Relaxed structures: amorphous Si27Ge22Se28Te23

A learned potential made each cell by melting and quenching, and DFT then relaxed it at 0 K.

A cell of the glass, with its volume free (22 Ge, 28 Se, 27 Si and 23 Te atoms), relaxed in r2SCAN+rVV10:
100
Lattice="14.209 0 0 0 14.209 0 0 0 14.209" pbc="T T T"
Si 11.432 5.623 0.021
Si 1.541 7.677 0.054
Se 11.516 13.639 0.091
Si 0.972 9.971 0.228
Si 3.888 7.471 0.366
Ge 11.594 1.946 0.483
Si 4.541 9.716 0.676
Te 13.45 4.504 1.048
Ge 2.664 0.133 1.191
Te 6.375 0.349 1.198
Ge 9.52 6.332 1.347
Se 2.742 11.028 1.282
Si 12.532 8.269 1.584
Ge 8.434 13.062 1.555
Se 13.421 10.371 1.682
Si 0.105 6.769 1.77
Ge 7.896 10.695 1.784
Te 2.404 2.855 2.249
Ge 4.732 4.091 2.286
Se 8.112 4.658 2.4
Ge 4.496 6.539 2.475
Ge 6.822 7.46 2.521
Se 5.767 9.901 2.688
Ge 10.743 13.465 2.665
Si 10.587 7.952 2.913
Se 0.966 13.779 2.93
Te 10.45 1.914 3.042
Te 9.662 10.175 3.579
Ge 6.105 0.384 3.777
Si 0.69 6.588 4.065
Se 4.366 12.904 4.106
Ge 5.378 2.682 4.31
Ge 3.017 7.03 4.346
Si 8.301 5.229 4.619
Si 2.407 14.034 4.657
Ge 2.982 2.199 4.793
Se 0.214 4.497 4.865
Se 7.328 7.251 4.954
Te 8.255 13.672 5.012
Si 11.139 7.189 5.089
Se 10.491 4.989 5.256
Se 13.69 10.046 5.314
Te 12.864 14.015 5.324
Te 3.372 9.344 5.436
Si 13.419 7.742 5.49
Ge 10.904 1.556 5.923
Se 3.873 5.477 5.933
Te 7.253 3.384 5.986
Si 2.104 4.033 6.136
Se 6.834 10.596 6.517
Se 1.726 13.034 6.551
Ge 4.025 12.044 6.782
Te 10.008 8.326 7.056
Se 10.442 12.048 7.095
Si 7.202 12.818 7.163
Se 12.507 3.098 7.278
Si 13.413 10.612 7.531
Si 12.587 12.848 7.503
Se 13.661 7.026 7.66
Ge 3.738 8.154 7.783
Te 5.281 0.019 7.867
Si 12.199 8.748 8.222
Te 6.455 7.203 8.532
Te 1.949 3.82 8.644
Si 6.536 9.771 8.645
Si 8.878 12.346 8.722
Se 1.008 10.356 8.975
Se 9.628 1.701 9.229
Si 11.898 2.153 9.196
Si 12.906 0.034 9.416
Ge 2.451 6.434 9.391
Te 4.211 10.325 9.39
Te 1.192 0.141 9.861
Se 8.27 10.473 9.949
Te 5.856 3.706 10.177
Si 9.655 13.873 10.285
Se 11.893 8.864 10.461
Ge 4.864 6.139 10.563
Ge 14.202 9.356 10.917
Te 12.633 3.787 11.029
Se 11.687 13.049 10.958
Te 9.102 6.116 11.34
Te 0.856 7.009 11.878
Se 8.197 13.923 12.031
Te 4.276 0.42 12.13
Si 1.798 1.086 12.127
Si 4.495 2.915 12.107
Te 2.111 3.634 12.396
Si 10.61 4.382 12.448
Se 0.574 11.071 12.464
Te 5.839 10.559 12.88
Se 10.031 10.719 12.98
Ge 5.608 6.522 13.059
Se 9.524 2.687 13.477
Ge 8.094 7.117 13.586
Se 11.806 7.82 13.642
Si 9.437 12.843 13.63
Ge 8.107 9.586 13.822
Se 0.669 0.317 13.894
Te 5.93 3.953 14.013

A cell of the glass, with its volume free (22 Ge, 28 Se, 27 Si and 23 Te atoms), relaxed in r2SCAN+rVV10:
100
Lattice="14.3256 0 0 0 14.3256 0 0 0 14.3256" pbc="T T T"
Te 1.963 1.489 0
Ge 8.113 3.213 0.036
Ge 12.522 10.374 0.099
Se 13.37 4.667 0.154
Ge 4.684 8.236 0.283
Si 8.557 10.633 0.356
Ge 6.402 1.49 0.496
Si 8.984 12.905 0.664
Ge 4.393 4.759 0.772
Si 4.172 2.364 0.908
Te 6.043 10.663 1.023
Te 13.785 8.239 1.192
Ge 0.541 13.724 1.348
Se 9.837 9.112 1.469
Si 9.529 3.476 2.017
Ge 11.293 1.788 2.08
Te 2.836 12.446 2.085
Te 10.077 5.909 2.202
Te 12.288 11.91 2.384
Se 3.851 8.099 2.636
Si 6.409 1.368 2.89
Si 4.021 5.865 2.948
Si 8.642 13.217 2.99
Te 13.669 1.825 3.222
Se 4.299 2.181 3.252
Si 10.608 10.329 3.307
Se 6.416 13.513 3.519
Te 1.718 5.102 3.714
Si 9.907 0.7 3.768
Ge 8.295 2.506 3.848
Se 8.738 11.29 4.201
Si 9.757 5.838 4.726
Ge 5.529 5.44 4.85
Si 13.203 0.225 5.142
Te 11.751 4.324 5.107
Ge 7.824 4.506 5.155
Te 0.07 12.251 5.199
Se 13.197 8.142 5.308
Si 11.206 9.185 5.29
Te 3.246 11.435 5.525
Se 10.98 14.225 5.606
Se 5.849 7.681 5.664
Se 9.425 7.816 5.802
Si 2.008 4.152 6.1
Se 1.728 1.87 6.339
Se 5.656 10.845 6.361
Si 4.264 4.452 6.659
Se 11.027 10.826 6.926
Si 13.867 1.45 6.977
Ge 0.118 5.416 7.04
Se 7.807 13.745 7.078
Te 5.59 2.426 7.308
Ge 12.106 3.082 7.463
Ge 7.853 3.838 7.498
Si 13.438 8.234 7.603
Si 0.174 12.162 7.737
Si 5.863 7.168 7.872
Si 6.059 12.488 7.896
Se 1.177 7.473 7.987
Ge 2.548 11.68 8.006
Si 12.942 10.431 8.171
Se 4.012 5.93 8.435
Ge 9.816 2.502 8.457
Se 11.724 7.138 8.784
Te 4.09 13.701 8.786
Si 8.611 0.455 8.962
Te 13.811 14.239 8.987
Te 7.765 5.938 9.065
Si 5.497 9.129 9.167
Te 13.907 3.997 9.261
Se 7.195 10.822 9.268
Te 3.192 9.862 9.757
Se 6.913 1.254 10.292
Se 9.669 13.383 10.427
Te 12.429 10.456 10.632
Te 10.32 3.825 10.699
Si 12.452 7.913 10.807
Ge 1.898 4.267 11.218
Se 6.013 8.277 11.285
Te 4.073 2.711 11.495
Ge 5.175 5.167 11.545
Se 0.165 7.188 11.614
Ge 6.823 10.476 11.707
Si 8.419 0.402 11.822
Se 13.277 1.319 12.511
Se 8.998 10.02 12.535
Ge 9.576 2.315 12.625
Se 11.188 7.213 12.593
Se 3.655 12.928 12.629
Ge 0.343 3.255 13.011
Te 2.946 5.965 13.244
Ge 5.769 12.162 13.178
Te 0.202 12.155 13.351
Si 13.276 6.794 13.546
Se 2.749 9.393 13.598
Se 10.84 13.244 13.66
Si 7.304 13.9 13.694
Ge 11.387 1.263 13.958
Te 6.78 5.435 14.05
Si 2.503 11.544 14.114

A cell of the glass, with its volume free (22 Ge, 28 Se, 27 Si and 23 Te atoms), relaxed in r2SCAN+rVV10:
100
Lattice="14.2361 0 0 0 14.2361 0 0 0 14.2361" pbc="T T T"
Si 3.972 1.522 0.187
Si 14.126 9.821 0.547
Si 4.315 12.602 0.654
Te 7.555 7.137 0.849
Te 8.816 11.166 0.768
Te 14.076 5.774 0.876
Se 1.964 2.349 0.977
Si 12.792 7.945 1.046
Se 10.031 0.776 1.209
Si 8.437 4.755 1.182
Ge 2.144 9.372 1.312
Se 10.667 4.966 1.532
Ge 13.581 11.978 1.593
Ge 4.288 5.503 1.665
Te 5.529 0.304 1.774
Si 2.928 11.472 2.212
Si 9.803 12.939 2.199
Si 2.657 3.917 2.543
Si 3.06 7.463 2.577
Te 1.291 13.264 2.784
Te 13.215 2.025 3.033
Te 7.534 3.411 3.308
Ge 0.682 5.12 3.263
Ge 11.791 12.258 3.332
Si 10.423 6.289 3.416
Te 12.019 8.25 3.416
Te 5.032 8.659 3.776
Ge 6.368 5.82 3.892
Se 8.457 13.732 3.951
Se 8.479 7.235 4.084
Si 3.853 10.886 4.277
Te 3.64 2.598 4.428
Se 1.704 6.974 4.387
Ge 12.261 0.12 4.505
Se 5.721 12.111 4.568
Si 13.316 3.949 4.652
Se 0.156 10.713 4.922
Si 10.013 0.739 5.089
Si 11.22 4.911 5.079
Ge 9.543 3.147 5.169
Te 10.678 10.776 5.437
Ge 2.258 10.643 6.135
Se 13.568 13.858 6.414
Ge 3.369 4.348 6.469
Te 5.817 5.64 6.547
Ge 4.633 8.048 6.535
Ge 12.951 9.442 6.5
Se 0.08 3.573 6.674
Ge 5.431 12.988 6.802
Ge 6.432 1.082 7.006
Te 11.223 6.457 7.074
Se 8.587 3.426 7.336
Te 7.191 8.89 7.418
Te 2.892 12.916 7.359
Te 9.725 0.111 7.571
Se 4.244 2.254 7.714
Si 12.555 2.815 7.933
Ge 7.229 11.559 7.873
Ge 9.835 11.665 7.885
Si 12.234 0.504 8.043
Te 1.009 7.214 7.964
Ge 10.654 4.263 8.317
Ge 2.021 9.704 8.555
Te 13.711 11.038 8.709
Se 6.663 0.663 9.518
Si 5.361 2.482 9.71
Te 4.278 7.643 9.9
Si 6.503 8.87 9.921
Si 13.429 2.859 10.07
Se 6.655 4.346 10.11
Si 14.139 6.826 10.168
Se 12.037 7.752 10.213
Ge 12.602 13.512 10.173
Te 6.497 11.326 10.413
Te 0.503 0.842 10.67
Se 10.245 4.564 10.684
Si 12.685 9.891 10.784
Se 0.296 4.675 10.938
Se 3.557 2.486 11.068
Se 8.058 7.794 11.283
Si 11.503 2.784 11.369
Te 10.312 0.521 11.47
Se 10.756 10.863 11.475
Se 2.165 10.901 11.908
Se 0.859 7.588 12.14
Si 6.555 4.39 12.395
Si 0.222 9.775 12.407
Ge 4.4 7.43 12.498
Si 6.676 6.715 12.772
Si 4.534 3.335 12.95
Se 3.294 13.891 13.251
Te 2.989 5.33 13.472
Ge 3.487 9.561 13.48
Se 12.205 2.832 13.551
Se 8.214 3.338 13.634
Si 11.536 0.643 13.748
Se 11.108 7.983 13.795
Ge 11.261 10.461 13.922
Se 5.474 10.842 13.904
Se 13.339 13.496 13.892

A cell of the glass, with its volume free (22 Ge, 28 Se, 27 Si and 23 Te atoms), relaxed in r2SCAN+rVV10:
100
Lattice="14.3428 0 0 0 14.3428 0 0 0 14.3428" pbc="T T T"
Ge 4.893 3.852 0.026
Ge 13.462 3.226 0.134
Te 0.943 11.066 0.057
Si 11.511 7.157 0.17
Te 6.672 5.96 0.418
Ge 6.157 1.661 0.525
Se 11.23 9.299 1.011
Si 8.391 1.495 1.301
Si 0.551 8.839 1.253
Te 11.106 5.317 1.82
Ge 6.055 11.941 2.234
Se 3.778 3.721 2.28
Te 3.312 12.555 2.363
Te 9.207 13.715 2.437
Te 6.342 9.253 2.527
Si 12.994 9.351 2.51
Si 4.991 1.833 2.581
Te 2.415 7.841 2.611
Se 8.599 3.18 2.854
Te 13.122 11.834 3.112
Ge 13.744 5.354 3.182
Ge 10.052 7.306 3.446
Ge 3.811 0.286 3.973
Se 1.553 1.096 4.045
Si 6.868 2.162 3.965
Te 9.726 10.615 4.079
Se 12.709 3.498 4.347
Ge 1.988 11.47 4.438
Te 12.669 7.783 4.477
Ge 7.921 0.014 4.616
Si 7.38 9.98 4.657
Se 5.796 5.766 4.883
Ge 1.78 9.032 4.926
Te 6.229 12.281 5.103
Te 1.589 5.326 5.3
Se 9.526 5.736 5.27
Ge 1.17 13.668 5.549
Si 12.81 11.834 5.627
Si 6.191 3.638 5.653
Se 3.657 10.392 5.787
Se 13.186 14.048 6.016
Si 7.598 6.556 6.07
Si 10.707 11.081 6.318
Si 4.337 0.417 6.448
Te 3.899 2.922 6.428
Ge 14.043 3.631 6.429
Se 7.181 8.776 6.578
Si 1.445 7.347 6.748
Se 0.026 10.717 6.87
Ge 8.664 0.324 6.967
Se 9.601 2.515 7.264
Si 7.598 3.63 7.539
Se 10.805 9.134 7.503
Te 12.317 5.471 7.574
Se 2.528 13.904 7.557
Ge 9.9 12.667 7.92
Ge 6.357 0.132 7.985
Se 3.318 7.691 8.064
Si 13.904 7.267 8.174
Si 12.966 9.45 8.198
Se 7.632 5.788 8.252
Se 8.283 11.305 9.009
Te 6.08 2.426 9.258
Se 4.734 11.469 9.379
Se 11.833 12.947 9.387
Si 6.633 12.724 9.706
Te 1.481 3.091 10.009
Si 12.829 10.947 9.986
Si 2.667 7.167 10.231
Si 0.324 6.823 10.309
Se 9.5 0.772 10.546
Se 0.613 11.787 10.504
Te 4.239 5.334 11.057
Te 7.025 8.598 11.159
Si 5.054 10.165 11.209
Si 0.075 4.698 11.273
Ge 7.713 2.166 11.432
Se 8.096 4.479 11.367
Te 3.975 0.563 11.456
Si 3.115 8.999 11.646
Se 11.839 9.735 11.635
Ge 13.579 0.958 11.653
Te 12.243 3.554 11.922
Ge 13.871 8.459 11.869
Si 1.136 10.187 12.048
Si 6.907 13.02 12.107
Ge 2.757 2.743 12.466
Ge 5.546 6.998 12.641
Si 10.101 14.242 12.591
Si 6.133 0.772 12.684
Se 10.13 6.967 12.747
Se 8.9 12.353 13.033
Se 12.203 13.704 13.071
Te 5.197 11.595 13.309
Ge 9.044 4.888 13.639
Te 1.026 5.179 13.703
Se 3.75 8.213 13.706
Se 9.726 1.891 13.823
Te 0.877 1.188 13.851
Ge 13.853 7.33 14.018

A cell of the glass, with its volume free (22 Ge, 28 Se, 27 Si and 23 Te atoms), relaxed in r2SCAN+rVV10:
100
Lattice="14.3492 0 0 0 14.3492 0 0 0 14.3492" pbc="T T T"
Te 10.445 3.553 0.434
Si 11.366 5.933 0.417
Se 7.465 6.386 0.732
Si 7.989 4.146 0.858
Si 5.441 9.539 0.962
Te 4.435 11.872 1.166
Si 1.011 2.734 1.555
Te 0.753 5.372 1.611
Se 3.961 7.966 1.611
Se 12.214 9.445 1.676
Se 4.287 0.898 1.912
Si 13.079 14.147 1.868
Ge 3.359 3.286 2.076
Se 0.085 12.32 2.269
Se 11.063 13.171 2.409
Se 7.726 14.098 2.388
Ge 12.612 5.877 2.522
Te 7.484 10.014 2.504
Si 6.359 12.256 2.78
Si 12.444 11.4 2.882
Ge 7.149 3.511 3.062
Si 6.169 1.268 3.151
Te 14.057 1.598 3.422
Si 12.898 8.122 3.41
Se 5.821 5.511 3.473
Ge 11.574 3.834 3.555
Se 9.839 5.806 3.787
Te 1.074 8.407 4.062
Ge 0.805 5.546 4.481
Te 2.803 3.535 4.807
Si 8.624 4.207 4.774
Te 2.985 12.171 4.873
Si 5.412 12.823 4.887
Se 4.575 8.66 4.971
Se 11.595 8.583 5.246
Si 12.115 10.83 5.154
Se 5.677 0.7 5.319
Se 9.515 2.108 5.29
Si 4.819 4.961 5.424
Te 12.635 4.412 6.02
Te 10.242 12.161 6.116
Se 14.058 11.374 6.25
Si 4.055 10.436 6.339
Si 4.913 7.031 6.553
Ge 0.523 9.124 6.614
Si 7.777 4.959 6.844
Si 10.891 2.869 6.941
Se 5.916 3.616 6.933
Te 6.302 11.542 6.949
Se 7.133 7.124 7.274
Se 1.576 5.969 7.488
Se 11.631 0.857 7.806
Ge 13.684 7.166 7.777
Ge 2.542 9.665 7.968
Si 3.239 7.374 8.188
Se 0.362 2.802 8.343
Te 7.457 0.677 8.413
Ge 9.402 4.024 8.416
Te 2.349 13.594 8.471
Ge 11.272 11.831 8.622
Te 10.048 9.463 9.107
Si 13.027 1.698 9.379
Ge 5.633 13.159 9.543
Ge 13.61 10.662 9.584
Si 1.703 11.325 9.565
Ge 9.409 13.417 9.652
Se 3.911 3.316 9.83
Si 8.173 2.628 9.968
Ge 10.812 5.28 10.085
Si 1.722 2.732 10.202
Se 4.082 7.052 10.298
Te 0.076 8.059 10.279
Si 1.506 0.406 10.596
Se 13.613 14.216 10.603
Te 7.678 11.858 10.997
Ge 9.721 1.213 11.086
Si 3.356 5.085 11.205
Te 11.864 3.015 11.306
Ge 6.686 4.068 11.319
Ge 12.114 7.233 11.259
Te 8.653 6.051 11.442
Se 1.135 4.534 11.5
Si 10.911 9.346 11.467
Te 3.106 11.213 11.715
Te 4.965 0.448 11.952
Te 12.604 11.056 12.072
Si 2.676 13.642 12.287
Se 5.738 9.005 13.139
Se 4.296 5.331 13.243
Se 13.038 6.245 13.234
Ge 6.718 13.102 13.271
Te 8.584 0.853 13.461
Si 6.933 2.903 13.513
Ge 3.505 7.846 13.514
Te 9.368 9.541 13.463
Ge 0.571 1.71 13.643
Ge 9.387 6.994 13.863
Ge 4.518 2.437 14.008
Se 12.743 0.633 14.168
Se 1.868 14.006 14.324

A cell of the glass, with its volume free (22 Ge, 28 Se, 27 Si and 23 Te atoms), relaxed in r2SCAN+rVV10:
100
Lattice="14.3627 0 0 0 14.3627 0 0 0 14.3627" pbc="T T T"
Ge 2.222 8.956 0.1
Se 0.737 13.511 0.237
Te 6.302 12.806 0.708
Se 11.456 13.531 0.76
Si 4.337 0.005 0.917
Si 9.671 0.687 0.887
Se 4.984 2.182 0.92
Te 1.601 2.956 0.91
Ge 13.122 2.995 0.926
Se 3.377 10.833 1.16
Ge 0.501 7.52 1.305
Se 8.808 9.862 1.502
Te 12.807 10.111 1.563
Si 8.51 3.672 1.749
Si 1.658 12.159 1.899
Si 7.782 14.335 2.019
Ge 6.812 2.103 2.47
Te 10.486 2.311 2.614
Si 11.611 12.065 2.65
Se 2.322 6.38 2.715
Ge 0.846 1.169 2.94
Si 1.183 4.429 2.918
Se 10.565 6.583 2.973
Se 13.271 4.359 3.062
Si 9.013 8.262 3.147
Se 7.086 7.041 3.184
Si 9.519 11.229 3.214
Te 3.092 13.913 3.163
Si 8.642 5.378 3.323
Ge 0.218 10.927 3.433
Si 8.175 12.981 3.85
Ge 1.773 9.164 4.532
Te 4.778 4.659 4.638
Te 12.996 12.824 4.558
Se 1.811 2.988 4.67
Si 6.465 2.877 4.752
Se 6.195 12.243 4.753
Te 9.64 9.659 5.142
Te 13.879 7.796 5.164
Te 8.671 3.986 5.466
Ge 13.883 2.393 5.584
Te 4.426 8.253 5.585
Se 9.235 13.847 5.711
Si 5.938 1.233 6.368
Si 7.058 13.571 6.399
Se 3.765 0.596 6.532
Ge 6.097 6.329 6.513
Te 1.771 10.946 6.581
Te 12.282 4.222 7.385
Si 0.374 7.376 7.419
Te 2.096 5.377 7.52
Ge 4.995 10.117 7.482
Te 0.543 1.209 8.041
Se 10.748 7.47 8.083
Se 6.537 2.279 8.333
Si 4.395 6.391 8.334
Te 7.282 8.651 8.319
Ge 3.306 2.147 8.425
Si 12.818 6.501 8.412
Se 6.636 12.696 8.466
Ge 1.376 9.219 8.553
Se 10.754 11.091 8.565
Ge 3.701 8.626 9.034
Ge 13.918 3.303 9.299
Si 7.076 0.336 9.469
Te 9.577 0.578 9.612
Si 10.611 9.109 9.675
Te 2.795 12.634 9.763
Ge 1.79 4.246 9.97
Se 4.818 4.899 10.185
Ge 0.118 10.693 10.171
Se 8.802 4.832 10.304
Si 3.726 0.581 10.361
Ge 10.387 12.598 10.397
Si 13.143 6.461 10.713
Ge 6.774 7.959 10.77
Si 6.778 5.57 11.141
Se 12.574 2.674 11.232
Te 1.216 6.642 11.271
Te 12.601 8.913 11.328
Se 5.842 0.457 11.389
Ge 4.566 8.81 11.385
Ge 8.927 8.84 11.432
Te 12.538 13.137 11.683
Si 12.108 4.782 11.989
Te 8.739 11.426 12.131
Si 3.11 11.914 12.143
Se 2.455 1.308 12.169
Se 5.171 10.968 12.249
Si 9.844 5.266 12.307
Se 1.367 10.406 12.506
Se 9.292 1.626 13.18
Se 6.506 4.513 13.2
Se 9.793 7.398 13.23
Ge 11.411 11.448 13.483
Si 2.762 13.845 13.538
Te 4.138 7.411 13.591
Si 8.637 3.824 13.756
Ge 1.129 5.706 13.894
Se 12.871 5.27 14.095
